Relaxed structures from a DFT study of Cl at the Σ9 (221)[1-10] symmetric tilt grain boundary in bcc Mo

They can include metastable forms and reference structures, such as a clean host or a free molecule. Learned potentials proposed many of the starting structures, and made any amorphous part.

A periodic cell (ClMo143), relaxed in r2SCAN with the first 21 atoms held:
144
Lattice="6.6838 6.6838 0 -6.6838 6.6838 0 0 0 25.7116" pbc="T T T"
Mo -2.228 5.874 0.525
Mo 2.228 5.874 0.525
Mo 0 12.558 0.525
Mo 0 4.36 0.55
Mo -2.228 11.044 0.55
Mo 2.228 11.044 0.55
Mo -2.228 2.847 0.97
Mo 2.228 2.847 0.97
Mo 0 9.531 0.97
Mo 0 1.44 1.784
Mo -2.228 8.124 1.784
Mo 2.228 8.124 1.784
Mo -2.228 5.255 23.908
Mo 2.228 5.255 23.908
Mo 0 11.939 23.908
Mo -4.456 6.87 24.622
Mo 0 6.87 24.622
Mo 4.456 6.87 24.622
Mo 0 1.664 24.924
Mo -2.228 8.348 24.924
Mo 2.228 8.348 24.924
Mo -4.452 6.608 2.282
Mo 0.003 6.608 2.28
Mo 4.458 6.608 2.282
Mo -2.224 5.044 2.842
Mo 2.231 5.043 2.84
Mo 0.006 11.727 2.84
Mo 0.003 3.595 3.255
Mo -2.222 10.279 3.254
Mo 2.233 10.278 3.254
Mo -4.452 8.795 3.808
Mo 0.004 8.796 3.811
Mo 4.461 8.795 3.813
Mo 0.005 0.641 4.371
Mo -2.22 7.326 4.373
Mo 2.232 7.328 4.374
Mo -4.449 5.823 4.884
Mo 0.006 5.823 4.884
Mo 4.46 5.822 4.879
Mo -2.224 4.33 5.397
Mo 2.234 4.332 5.395
Mo 0.011 11.013 5.396
Mo 0.006 2.846 5.923
Mo -2.219 9.53 5.924
Mo 2.236 9.526 5.929
Mo -4.447 8.044 6.445
Mo 4.46 8.047 6.447
Mo 0.014 8.046 6.453
Mo -2.211 6.554 6.987
Mo 2.235 6.555 6.991
Mo 0.003 13.234 6.98
Mo -4.441 5.068 7.513
Mo 0.008 5.071 7.506
Mo 4.466 5.07 7.504
Mo -2.222 3.573 8.03
Mo 2.235 3.577 8.015
Mo 0.017 10.25 8.03
Mo 0.01 2.1 8.534
Mo -2.212 8.783 8.534
Mo 2.236 8.783 8.574
Mo -4.443 7.273 9.077
Mo 0.025 7.283 9.108
Mo 4.45 7.287 9.092
Mo -2.211 5.806 9.601
Mo 2.229 5.826 9.6
Mo 0.025 12.482 9.584
Mo -2.221 11.003 10.133
Mo 0.018 4.329 10.168
Mo 2.238 11.003 10.175
Mo -2.236 2.831 10.649
Mo 2.242 2.85 10.63
Mo 0.033 9.51 10.683
Mo 0.021 1.434 11.036
Mo -2.215 8.105 11.04
Mo 2.184 8.05 11.201
Mo 4.543 6.474 11.679
Mo -4.448 6.495 11.773
Mo -0.005 6.465 11.832
Mo -2.214 5.03 12.072
Mo 2.227 4.967 12.072
Mo -0.004 11.723 12.074
Cl 2.879 7.165 13.334
Mo 0.003 0.837 13.372
Mo -2.215 2.435 13.418
Mo 2.213 2.365 13.417
Mo -2.245 7.539 13.374
Mo -0.031 9.043 13.42
Mo -0.059 3.871 13.823
Mo -2.189 10.525 13.839
Mo 2.184 10.58 13.84
Mo -2.255 5.291 14.643
Mo 2.138 5.282 14.659
Mo -0.001 11.955 14.65
Mo -4.475 6.77 15.139
Mo -0.025 6.789 15.116
Mo 4.495 6.743 15.189
Mo 2.191 8.33 15.554
Mo -0.002 1.652 15.694
Mo -2.251 8.331 15.7
Mo -2.248 3.09 16.09
Mo 2.213 3.098 16.108
Mo 0.001 9.769 16.092
Mo -4.463 4.564 16.655
Mo -0.025 4.572 16.666
Mo 4.436 4.564 16.661
Mo -2.235 6.046 17.219
Mo 2.21 6.055 17.212
Mo -0.011 12.726 17.232
Mo -4.466 7.534 17.735
Mo -0.001 7.546 17.712
Mo 4.436 7.544 17.71
Mo -0.008 2.354 18.241
Mo -2.238 9.039 18.246
Mo 2.216 9.025 18.205
Mo -2.241 3.83 18.772
Mo 2.217 3.837 18.773
Mo -0.007 10.512 18.767
Mo -4.462 5.309 19.292
Mo -0.009 5.318 19.294
Mo 4.444 5.318 19.294
Mo -0.015 0.123 19.83
Mo -2.228 6.808 19.827
Mo 2.222 6.808 19.821
Mo -0.001 8.29 20.345
Mo 4.446 8.293 20.348
Mo -4.463 8.287 20.354
Mo -0.006 3.1 20.869
Mo -2.234 9.782 20.868
Mo 2.221 9.781 20.869
Mo -2.234 4.574 21.385
Mo 2.222 4.575 21.386
Mo -0.003 11.257 21.385
Mo -4.46 6.073 21.93
Mo -0.003 6.073 21.934
Mo 4.45 6.071 21.936
Mo -0.006 0.864 22.447
Mo -2.231 7.548 22.446
Mo 2.224 7.55 22.443
Mo -2.231 2.343 23.008
Mo 2.225 2.344 23.011
Mo -0.004 9.028 23.01
Mo -0.004 3.83 23.493
Mo -2.23 10.513 23.492
Mo 2.225 10.512 23.49

A periodic cell (ClMo143), relaxed in r2SCAN with the first 21 atoms held:
144
Lattice="6.6838 6.6838 0 -6.6838 6.6838 0 0 0 25.7116" pbc="T T T"
Mo -2.228 5.874 0.525
Mo 2.228 5.874 0.525
Mo 0 12.558 0.525
Mo 0 4.36 0.55
Mo -2.228 11.044 0.55
Mo 2.228 11.044 0.55
Mo -2.228 2.847 0.97
Mo 2.228 2.847 0.97
Mo 0 9.531 0.97
Mo 0 1.44 1.784
Mo -2.228 8.124 1.784
Mo 2.228 8.124 1.784
Mo -2.228 5.255 23.908
Mo 2.228 5.255 23.908
Mo 0 11.939 23.908
Mo -4.456 6.87 24.622
Mo 0 6.87 24.622
Mo 4.456 6.87 24.622
Mo 0 1.664 24.924
Mo -2.228 8.348 24.924
Mo 2.228 8.348 24.924
Mo -4.455 6.616 2.273
Mo 0 6.617 2.271
Mo 4.455 6.617 2.27
Mo -2.227 5.052 2.832
Mo 2.228 5.054 2.834
Mo -0.001 11.736 2.832
Mo 0 3.607 3.242
Mo -2.228 10.29 3.242
Mo 2.228 10.29 3.242
Mo -4.456 8.812 3.794
Mo 0 8.811 3.796
Mo 4.457 8.812 3.796
Mo -0.002 0.658 4.355
Mo -2.226 7.342 4.356
Mo 2.227 7.344 4.355
Mo -4.456 5.842 4.858
Mo 0.001 5.841 4.863
Mo 4.455 5.842 4.863
Mo -2.228 4.351 5.38
Mo 2.228 4.356 5.378
Mo -0.002 11.036 5.38
Mo 0.002 2.87 5.903
Mo -2.23 9.554 5.903
Mo 2.228 9.553 5.903
Mo -4.457 8.072 6.421
Mo 0.001 8.071 6.423
Mo 4.453 8.071 6.424
Mo -2.225 6.583 6.952
Mo 2.228 6.585 6.961
Mo -0.002 13.267 6.952
Mo -4.455 5.097 7.484
Mo 0.005 5.1 7.483
Mo 4.452 5.1 7.484
Mo -2.217 3.608 7.987
Mo 2.228 3.616 7.994
Mo -0.01 10.292 7.987
Mo -0.002 2.136 8.516
Mo -2.227 8.82 8.516
Mo 2.228 8.812 8.519
Mo -4.456 7.343 9.027
Mo -0.002 7.324 9.057
Mo 4.458 7.324 9.058
Mo -2.218 5.845 9.562
Mo 2.228 5.849 9.58
Mo -0.01 12.528 9.562
Mo 2.228 11.055 10.036
Mo 0 4.375 10.132
Mo -2.229 11.059 10.134
Mo -2.236 2.88 10.628
Mo 2.227 2.901 10.613
Mo 0.006 9.565 10.627
Mo -0.003 1.474 11.046
Mo -2.224 8.158 11.046
Mo 2.228 8.136 11.051
Mo -4.455 6.633 11.586
Mo -0.01 6.512 11.717
Mo 4.465 6.511 11.72
Mo -2.216 5.059 12.034
Mo -0.011 11.743 12.033
Mo 2.227 5.049 12.069
Mo -0.004 0.794 13.376
Mo -2.189 2.216 13.395
Mo 2.228 2.315 13.402
Cl -4.457 4.874 13.406
Mo -2.225 7.477 13.377
Mo 2.228 7.46 13.397
Mo -0.04 8.898 13.393
Mo -0.005 3.809 13.867
Mo -2.226 10.496 13.867
Mo -2.178 5.205 14.729
Mo 2.228 5.204 14.656
Mo -0.051 11.889 14.728
Mo -0.013 6.731 15.146
Mo 4.468 6.732 15.148
Mo -4.456 6.739 15.195
Mo 0.012 1.619 15.704
Mo -2.241 8.302 15.704
Mo 2.227 8.311 15.713
Mo 2.228 3.058 16.135
Mo -2.231 3.048 16.154
Mo 0.003 9.731 16.152
Mo 0.014 4.544 16.68
Mo 4.441 4.544 16.68
Mo -4.456 4.543 16.754
Mo 2.226 6.027 17.219
Mo -2.221 6.013 17.255
Mo -0.009 12.696 17.254
Mo -0.011 7.513 17.749
Mo 4.465 7.513 17.749
Mo -4.457 7.527 17.756
Mo 0.002 2.324 18.265
Mo -2.232 9.009 18.265
Mo 2.227 8.999 18.275
Mo -2.214 3.807 18.803
Mo 2.228 3.808 18.799
Mo -0.016 10.49 18.804
Mo -4.457 5.29 19.307
Mo 0.01 5.295 19.311
Mo 4.444 5.294 19.311
Mo -0.001 0.103 19.85
Mo -2.228 6.787 19.849
Mo 2.228 6.79 19.845
Mo -4.456 8.27 20.37
Mo -0.001 8.27 20.373
Mo 4.458 8.27 20.372
Mo 0 3.083 20.887
Mo -2.23 9.767 20.887
Mo 2.227 9.767 20.883
Mo -2.23 4.562 21.397
Mo 2.227 4.559 21.401
Mo 0 11.245 21.397
Mo 0 6.061 21.946
Mo 4.455 6.061 21.946
Mo -4.456 6.063 21.953
Mo -0.001 0.856 22.455
Mo -2.228 7.54 22.455
Mo 2.227 7.539 22.453
Mo -2.23 2.338 23.022
Mo 2.227 2.341 23.025
Mo 0.001 9.023 23.022
Mo -0.002 3.824 23.503
Mo -2.228 10.508 23.502
Mo 2.227 10.508 23.501

A periodic cell (ClMo143), relaxed in r2SCAN with the first 21 atoms held:
144
Lattice="6.6838 6.6838 0 -6.6838 6.6838 0 0 0 25.7116" pbc="T T T"
Mo -2.228 5.874 0.525
Mo 2.228 5.874 0.525
Mo 0 12.558 0.525
Mo 0 4.36 0.55
Mo -2.228 11.044 0.55
Mo 2.228 11.044 0.55
Mo -2.228 2.847 0.97
Mo 2.228 2.847 0.97
Mo 0 9.531 0.97
Mo 0 1.44 1.784
Mo -2.228 8.124 1.784
Mo 2.228 8.124 1.784
Mo -2.228 5.255 23.908
Mo 2.228 5.255 23.908
Mo 0 11.939 23.908
Mo -4.456 6.87 24.622
Mo 0 6.87 24.622
Mo 4.456 6.87 24.622
Mo 0 1.664 24.924
Mo -2.228 8.348 24.924
Mo 2.228 8.348 24.924
Mo -4.458 6.606 2.278
Mo 0.001 6.607 2.276
Mo 4.458 6.607 2.278
Mo -2.229 5.043 2.839
Mo 2.227 5.042 2.839
Mo -0.001 11.726 2.836
Mo -0.001 3.595 3.251
Mo -2.227 10.28 3.255
Mo 2.226 10.28 3.256
Mo -4.456 8.794 3.803
Mo 0 8.795 3.809
Mo 4.457 8.794 3.801
Mo 0 0.64 4.371
Mo -2.229 7.322 4.366
Mo 2.229 7.322 4.366
Mo -4.459 5.819 4.88
Mo 0 5.824 4.884
Mo 4.458 5.819 4.879
Mo -2.221 4.329 5.39
Mo 2.22 4.33 5.391
Mo -0.001 11.008 5.401
Mo 0 2.84 5.919
Mo -2.234 9.525 5.91
Mo 2.235 9.524 5.909
Mo -4.456 8.047 6.442
Mo -0.001 8.039 6.437
Mo 4.455 8.047 6.441
Mo -2.24 6.539 6.973
Mo 2.239 6.54 6.973
Mo -0.001 13.24 6.978
Mo -4.451 5.069 7.499
Mo 0 5.081 7.522
Mo 4.452 5.071 7.498
Mo -2.221 3.574 8.018
Mo 2.22 3.575 8.018
Mo -0.001 10.274 7.997
Mo 0 2.098 8.531
Mo -2.218 8.788 8.48
Mo 2.218 8.785 8.478
Mo -0.001 7.235 9.054
Mo -4.443 7.273 9.1
Mo 4.442 7.273 9.1
Mo -2.219 5.804 9.627
Mo 2.219 5.803 9.627
Mo 0 12.505 9.562
Mo -2.249 11.014 10.145
Mo 2.25 11.013 10.148
Mo 0 4.294 10.203
Mo -2.261 2.771 10.609
Mo 2.26 2.772 10.61
Mo 2.115 8.161 10.947
Mo -0.001 1.414 11.032
Mo -2.118 8.162 10.95
Cl -0.002 9.353 11.164
Mo -4.493 6.415 11.864
Mo 4.495 6.416 11.862
Mo 0.001 11.59 11.991
Mo -2.282 4.873 12.056
Mo 2.283 4.874 12.058
Mo 0 6.148 12.325
Mo -2.231 7.485 13.293
Mo 2.232 7.485 13.291
Mo 0 0.835 13.362
Mo -2.236 2.339 13.436
Mo 2.234 2.341 13.436
Mo 0.001 9.011 13.547
Mo -0.001 3.86 13.859
Mo -2.24 10.524 13.922
Mo 2.235 10.523 13.925
Mo -2.228 5.288 14.624
Mo 2.225 5.288 14.624
Mo -0.002 11.954 14.578
Mo -4.455 6.775 15.134
Mo 4.454 6.773 15.134
Mo -0.001 6.785 15.152
Mo -0.001 1.633 15.693
Mo -2.237 8.316 15.672
Mo 2.236 8.316 15.672
Mo -2.223 3.091 16.106
Mo 2.222 3.09 16.106
Mo -0.001 9.772 16.137
Mo -4.462 4.572 16.654
Mo -0.001 4.568 16.671
Mo 4.46 4.572 16.654
Mo -2.228 6.043 17.221
Mo 2.225 6.043 17.222
Mo -0.001 12.731 17.22
Mo -4.454 7.544 17.734
Mo 0 7.548 17.736
Mo 4.453 7.545 17.734
Mo -2.234 9.037 18.249
Mo 2.232 9.037 18.25
Mo -0.001 2.353 18.252
Mo -2.232 3.836 18.778
Mo 2.231 3.836 18.778
Mo -0.001 10.52 18.778
Mo -4.459 5.32 19.299
Mo -0.001 5.316 19.304
Mo 4.456 5.32 19.299
Mo -0.001 0.126 19.832
Mo -2.228 6.809 19.834
Mo 2.227 6.81 19.834
Mo -4.458 8.29 20.358
Mo 0 8.29 20.357
Mo 4.457 8.29 20.358
Mo -0.001 3.101 20.87
Mo -2.229 9.782 20.873
Mo 2.228 9.783 20.873
Mo -2.229 4.574 21.392
Mo 2.228 4.575 21.391
Mo -0.001 11.258 21.392
Mo -4.457 6.072 21.935
Mo -0.001 6.074 21.937
Mo 4.456 6.072 21.935
Mo -2.229 7.549 22.449
Mo 2.229 7.55 22.449
Mo -0.001 0.864 22.45
Mo -2.227 2.345 23.011
Mo 2.227 2.345 23.011
Mo 0 9.031 23.012
Mo 0 3.829 23.496
Mo -2.229 10.513 23.497
Mo 2.227 10.513 23.497

A periodic cell (ClMo143), relaxed in r2SCAN with the first 21 atoms held:
144
Lattice="6.6838 6.6838 0 -6.6838 6.6838 0 0 0 25.7116" pbc="T T T"
Mo -2.228 5.874 0.525
Mo 2.228 5.874 0.525
Mo 0 12.558 0.525
Mo 0 4.36 0.55
Mo -2.228 11.044 0.55
Mo 2.228 11.044 0.55
Mo -2.228 2.847 0.97
Mo 2.228 2.847 0.97
Mo 0 9.531 0.97
Mo 0 1.44 1.784
Mo -2.228 8.124 1.784
Mo 2.228 8.124 1.784
Mo -2.228 5.255 23.908
Mo 2.228 5.255 23.908
Mo 0 11.939 23.908
Mo -4.456 6.87 24.622
Mo 0 6.87 24.622
Mo 4.456 6.87 24.622
Mo 0 1.664 24.924
Mo -2.228 8.348 24.924
Mo 2.228 8.348 24.924
Mo -4.456 6.612 2.277
Mo 0 6.609 2.28
Mo 4.454 6.61 2.279
Mo -2.232 5.045 2.84
Mo 2.224 5.044 2.839
Mo -0.001 11.73 2.84
Mo -0.001 3.596 3.25
Mo -2.231 10.281 3.25
Mo 2.227 10.281 3.25
Mo -4.458 8.799 3.808
Mo -0.004 8.799 3.807
Mo 4.457 8.798 3.808
Mo -0.004 0.645 4.369
Mo -2.231 7.33 4.367
Mo 2.225 7.33 4.369
Mo -4.459 5.827 4.88
Mo -0.004 5.824 4.878
Mo 4.453 5.825 4.875
Mo -2.229 4.331 5.39
Mo 2.224 4.335 5.393
Mo -0.005 11.018 5.388
Mo -0.002 2.848 5.93
Mo -2.234 9.535 5.923
Mo 2.225 9.534 5.915
Mo -0.003 8.048 6.442
Mo -4.462 8.051 6.444
Mo 4.453 8.051 6.447
Mo -2.236 6.561 6.973
Mo 2.228 6.557 6.97
Mo -0.004 13.243 6.977
Mo -4.464 5.077 7.499
Mo -0.009 5.069 7.5
Mo 4.46 5.077 7.501
Mo -2.236 3.579 8.021
Mo 2.22 3.583 8.024
Mo -0.002 10.27 8.014
Mo -2.243 8.79 8.535
Mo 2.227 8.785 8.54
Mo 0.002 2.1 8.554
Mo -4.476 7.296 9.082
Mo -0.001 7.287 9.064
Mo 4.463 7.294 9.082
Mo -2.234 5.804 9.58
Mo 2.222 5.793 9.578
Mo -0.008 12.505 9.615
Mo -2.228 11.015 10.142
Mo 2.21 11.017 10.13
Mo -0.012 4.319 10.151
Mo -0.021 9.525 10.635
Mo -2.195 2.818 10.656
Mo 2.207 2.843 10.666
Mo -2.225 8.111 11.057
Mo 2.23 8.085 11.065
Mo -0.016 1.387 11.193
Mo -0.002 6.518 11.722
Mo 4.435 6.465 11.744
Mo -4.467 6.554 11.71
Mo -2.244 5.03 12.082
Mo 2.214 5.028 12.069
Mo -0.085 11.625 12.159
Mo 2.292 10.301 12.735
Mo -0.064 8.804 13.33
Mo -2.186 2.231 13.402
Mo 2.23 2.302 13.416
Mo -2.284 7.398 13.388
Mo 2.248 7.389 13.426
Mo -0.017 0.462 13.544
Mo -0.003 3.726 13.824
Mo -2.292 10.448 13.764
Cl 0.97 11.453 14.448
Mo -2.197 5.173 14.684
Mo 2.207 5.173 14.656
Mo -0.015 6.715 15.124
Mo 4.457 6.724 15.098
Mo -4.453 6.788 15.161
Mo 0.006 1.664 15.701
Mo -2.21 8.326 15.69
Mo 2.221 8.309 15.708
Mo -2.234 3.054 16.13
Mo 2.243 3.068 16.133
Mo -0.025 9.807 16.094
Mo 4.478 4.579 16.618
Mo -4.426 4.571 16.745
Mo 0.006 4.559 16.678
Mo -2.218 6.038 17.231
Mo 2.232 6.046 17.211
Mo -0.016 12.753 17.236
Mo -0.005 7.538 17.725
Mo 4.468 7.539 17.731
Mo -4.448 7.558 17.742
Mo -2.217 9.033 18.244
Mo 0.003 2.356 18.258
Mo 2.223 9.021 18.253
Mo -2.225 3.829 18.786
Mo 2.243 3.835 18.775
Mo -0.007 10.517 18.76
Mo -4.454 5.312 19.294
Mo 0.008 5.313 19.304
Mo 4.45 5.312 19.294
Mo 0.002 0.115 19.818
Mo -2.223 6.807 19.832
Mo 2.229 6.809 19.828
Mo -4.451 8.287 20.356
Mo 0.002 8.289 20.353
Mo 4.459 8.286 20.354
Mo 0.004 3.094 20.873
Mo -2.224 9.782 20.87
Mo 2.227 9.782 20.869
Mo -2.23 4.574 21.39
Mo 2.232 4.572 21.392
Mo 0.001 11.258 21.383
Mo -4.458 6.075 21.94
Mo 0.002 6.072 21.935
Mo 4.459 6.072 21.932
Mo 0.001 0.866 22.449
Mo -2.225 7.548 22.448
Mo 2.229 7.547 22.447
Mo -2.229 2.343 23.012
Mo 2.227 2.345 23.015
Mo 0.002 9.027 23.011
Mo -0.001 3.83 23.496
Mo -2.226 10.514 23.494
Mo 2.226 10.512 23.496

A periodic cell (Mo144), relaxed in r2SCAN with the first 21 atoms held:
144
Lattice="6.6838 6.6838 0 -6.6838 6.6838 0 0 0 25.7116" pbc="T T T"
Mo -2.228 5.874 0.525
Mo 2.228 5.874 0.525
Mo 0 12.558 0.525
Mo 0 4.36 0.55
Mo -2.228 11.044 0.55
Mo 2.228 11.044 0.55
Mo -2.228 2.847 0.97
Mo 2.228 2.847 0.97
Mo 0 9.531 0.97
Mo 0 1.44 1.784
Mo -2.228 8.124 1.784
Mo 2.228 8.124 1.784
Mo -2.228 5.255 23.908
Mo 2.228 5.255 23.908
Mo 0 11.939 23.908
Mo -4.456 6.87 24.622
Mo 0 6.87 24.622
Mo 4.456 6.87 24.622
Mo 0 1.664 24.924
Mo -2.228 8.348 24.924
Mo 2.228 8.348 24.924
Mo -4.456 6.622 2.279
Mo 0 6.621 2.281
Mo 4.455 6.621 2.279
Mo -2.229 5.061 2.841
Mo 2.228 5.06 2.841
Mo 0.001 11.745 2.841
Mo 0.001 3.612 3.249
Mo -2.228 10.296 3.248
Mo 2.229 10.296 3.248
Mo -4.456 8.819 3.805
Mo -0.001 8.819 3.806
Mo 4.457 8.819 3.806
Mo -0.002 0.67 4.367
Mo -2.228 7.354 4.367
Mo 2.228 7.354 4.367
Mo -4.456 5.854 4.879
Mo 0 5.852 4.877
Mo 4.457 5.852 4.877
Mo -2.227 4.362 5.39
Mo 2.228 4.366 5.391
Mo -0.002 11.046 5.39
Mo 0.001 2.883 5.921
Mo -2.229 9.567 5.921
Mo 2.228 9.566 5.919
Mo -4.457 8.089 6.441
Mo 0.001 8.086 6.444
Mo 4.453 8.086 6.444
Mo -2.226 6.598 6.974
Mo 2.228 6.596 6.974
Mo -0.001 13.282 6.973
Mo -4.455 5.115 7.498
Mo -0.003 5.114 7.5
Mo 4.461 5.115 7.5
Mo -2.232 3.627 8.018
Mo 2.228 3.628 8.02
Mo 0.004 10.31 8.018
Mo -0.001 2.151 8.54
Mo -2.227 8.836 8.54
Mo 2.228 8.837 8.546
Mo -4.456 7.34 9.064
Mo 0.006 7.342 9.076
Mo 4.45 7.343 9.077
Mo -2.227 5.862 9.589
Mo 2.229 5.85 9.585
Mo 0.001 12.546 9.589
Mo 2.228 11.07 10.139
Mo -0.005 4.383 10.155
Mo -2.223 11.067 10.155
Mo -2.229 2.906 10.667
Mo 2.228 2.902 10.65
Mo 0 9.59 10.667
Mo -0.012 1.48 11.064
Mo 2.229 8.149 11.071
Mo -2.213 8.164 11.064
Mo -4.455 6.601 11.709
Mo 0.008 6.553 11.731
Mo 4.449 6.551 11.732
Mo -2.23 5.076 12.1
Mo 2.228 5.062 12.069
Mo 0.003 11.761 12.102
Mo 2.228 10.45 13.002
Mo 0.006 0.775 13.387
Mo -2.217 2.294 13.4
Mo 2.229 2.316 13.407
Mo -2.233 7.455 13.387
Mo 2.228 7.464 13.407
Mo -0.01 8.975 13.399
Mo -0.001 3.809 13.819
Mo -2.226 10.494 13.82
Mo 2.229 5.195 14.65
Mo -2.229 5.191 14.678
Mo 0.003 11.877 14.678
Mo -4.454 6.702 15.111
Mo -0.005 6.718 15.124
Mo 4.463 6.717 15.123
Mo 0.012 1.602 15.701
Mo -2.24 8.286 15.701
Mo 2.228 8.3 15.704
Mo -2.23 3.045 16.114
Mo 2.229 3.05 16.114
Mo 0.004 9.729 16.114
Mo -4.455 4.53 16.645
Mo 0.004 4.533 16.66
Mo 4.453 4.533 16.66
Mo -2.227 6.005 17.223
Mo 2.228 6.016 17.213
Mo -0.002 12.689 17.223
Mo -4.456 7.508 17.731
Mo -0.004 7.508 17.731
Mo 4.46 7.507 17.73
Mo -0.001 2.32 18.247
Mo -2.228 9.004 18.247
Mo 2.227 9.001 18.253
Mo -2.225 3.803 18.775
Mo 2.228 3.801 18.779
Mo -0.002 10.487 18.775
Mo -4.457 5.289 19.295
Mo 0.004 5.291 19.296
Mo 4.45 5.291 19.296
Mo 0 0.098 19.833
Mo -2.228 6.782 19.833
Mo 2.228 6.784 19.832
Mo -4.455 8.268 20.354
Mo -0.001 8.268 20.356
Mo 4.458 8.268 20.355
Mo -0.002 3.08 20.871
Mo -2.226 9.763 20.871
Mo 2.228 9.764 20.869
Mo -2.23 4.558 21.387
Mo 2.228 4.555 21.389
Mo 0.001 11.242 21.387
Mo -4.456 6.058 21.936
Mo 0 6.059 21.936
Mo 4.455 6.058 21.936
Mo 0 0.853 22.446
Mo -2.229 7.537 22.445
Mo 2.228 7.538 22.444
Mo -2.23 2.335 23.012
Mo 2.227 2.336 23.01
Mo 0.001 9.019 23.012
Mo -0.002 3.823 23.494
Mo -2.228 10.507 23.494
Mo 2.227 10.507 23.494

A slab (ClMo143), relaxed in r2SCAN with the first 21 atoms held:
144
Lattice="6.6838 6.6838 0 -6.6838 6.6838 0 0 0 37.46" pbc="T T F"
Mo -2.228 5.254 17.166
Mo 2.228 5.254 17.166
Mo 0 11.938 17.166
Mo -4.456 6.879 17.912
Mo 0 6.879 17.912
Mo 4.456 6.879 17.912
Mo 0 1.674 18.195
Mo -2.228 8.359 18.195
Mo 2.228 8.358 18.195
Mo 0 4.345 19.529
Mo -2.228 5.859 19.489
Mo 2.228 5.86 19.489
Mo -2.228 11.029 19.529
Mo 2.228 11.029 19.529
Mo 0 12.543 19.489
Mo -2.228 2.831 19.951
Mo 2.228 2.831 19.951
Mo 0 9.515 19.951
Mo 0 1.417 20.765
Mo -2.228 8.102 20.765
Mo 2.228 8.101 20.765
Mo 0 0.932 6.494
Mo -2.228 7.616 6.494
Mo 2.228 7.616 6.494
Mo -2.228 2.353 6.952
Mo 2.228 2.353 6.952
Mo 0 9.037 6.952
Mo 0 3.868 7.424
Mo -2.228 10.552 7.424
Mo 2.228 10.552 7.424
Mo -2.228 5.334 7.859
Mo 2.228 5.334 7.859
Mo 0 12.018 7.859
Mo -4.456 6.795 8.299
Mo 0 6.795 8.299
Mo 4.456 6.795 8.299
Mo 0 1.591 8.869
Mo -2.228 8.275 8.869
Mo 2.228 8.275 8.869
Mo -2.228 3.069 9.406
Mo 2.228 3.069 9.406
Mo 0 9.753 9.407
Mo -4.456 4.56 9.911
Mo 0 4.56 9.911
Mo 4.456 4.56 9.911
Mo -2.228 6.052 10.45
Mo 2.228 6.052 10.45
Mo 0 12.736 10.45
Mo -4.456 7.542 10.977
Mo 0 7.542 10.977
Mo 4.456 7.542 10.977
Mo 0 2.347 11.538
Mo -2.228 9.031 11.538
Mo 2.228 9.031 11.538
Mo -2.228 3.835 12.051
Mo 2.228 3.835 12.051
Mo 0 10.519 12.051
Mo -4.456 5.328 12.56
Mo 0 5.328 12.56
Mo 4.456 5.328 12.56
Mo 0 0.125 13.098
Mo -2.228 6.809 13.098
Mo 2.228 6.809 13.098
Mo -4.456 8.286 13.627
Mo 0 8.286 13.627
Mo 4.456 8.286 13.627
Mo 0 3.096 14.129
Mo -2.228 9.779 14.129
Mo 2.228 9.779 14.129
Mo -2.228 4.569 14.645
Mo 2.228 4.569 14.645
Mo 0 11.254 14.645
Mo -4.456 6.06 15.197
Mo 0 6.06 15.197
Mo 4.456 6.06 15.197
Mo 0 0.859 15.713
Mo -2.228 7.543 15.712
Mo 2.228 7.543 15.712
Mo -2.228 2.34 16.264
Mo 2.228 2.34 16.264
Mo 0 9.023 16.264
Mo 0 3.828 16.749
Mo -2.228 10.512 16.748
Mo 2.228 10.511 16.748
Mo -4.454 6.588 21.263
Mo 0 6.59 21.265
Mo 4.454 6.588 21.263
Mo -2.23 5.024 21.814
Mo 2.231 5.024 21.814
Mo 0 11.708 21.815
Mo 0 3.578 22.229
Mo -2.225 10.257 22.229
Mo 2.226 10.257 22.229
Mo -4.457 8.778 22.795
Mo 0 8.776 22.794
Mo 4.458 8.778 22.795
Mo 0 0.629 23.335
Mo -2.225 7.311 23.347
Mo 2.226 7.311 23.347
Mo 0.001 5.805 23.845
Mo -4.46 5.81 23.854
Mo 4.462 5.81 23.854
Mo -2.231 4.323 24.358
Mo 2.232 4.323 24.358
Mo 0.001 11.005 24.368
Mo 0.001 2.83 24.903
Mo -2.227 9.528 24.896
Mo 2.229 9.528 24.896
Mo -4.453 8.031 25.408
Mo 0.001 8.041 25.419
Mo 4.454 8.031 25.408
Mo -2.224 6.549 25.933
Mo 2.225 6.549 25.934
Mo 0.001 13.219 25.963
Mo -4.457 5.056 26.495
Mo 0.001 5.054 26.48
Mo 4.459 5.056 26.495
Mo -2.23 3.564 27.013
Mo 2.231 3.564 27.013
Mo 0.001 10.24 27.03
Mo 0.001 2.088 27.51
Mo -2.246 8.754 27.542
Mo 2.248 8.754 27.542
Mo -4.466 7.266 28.074
Mo 0.001 7.281 28.075
Mo 4.468 7.266 28.074
Mo -2.238 5.794 28.59
Mo 2.24 5.794 28.59
Mo 0.001 12.479 28.608
Mo 0.001 4.309 29.139
Mo -2.182 11.008 29.139
Mo 2.184 11.008 29.139
Mo -2.224 2.854 29.583
Mo 2.226 2.854 29.583
Mo 0.001 9.514 29.559
Mo 0.001 1.412 30.042
Mo -2.265 8.048 30.033
Mo 2.267 8.049 30.033
Mo -4.426 6.548 30.538
Mo 0.001 6.534 30.508
Mo 4.427 6.549 30.538
Mo -2.232 5.11 30.952
Mo 2.235 5.11 30.952
Cl 0.006 0.048 32.094
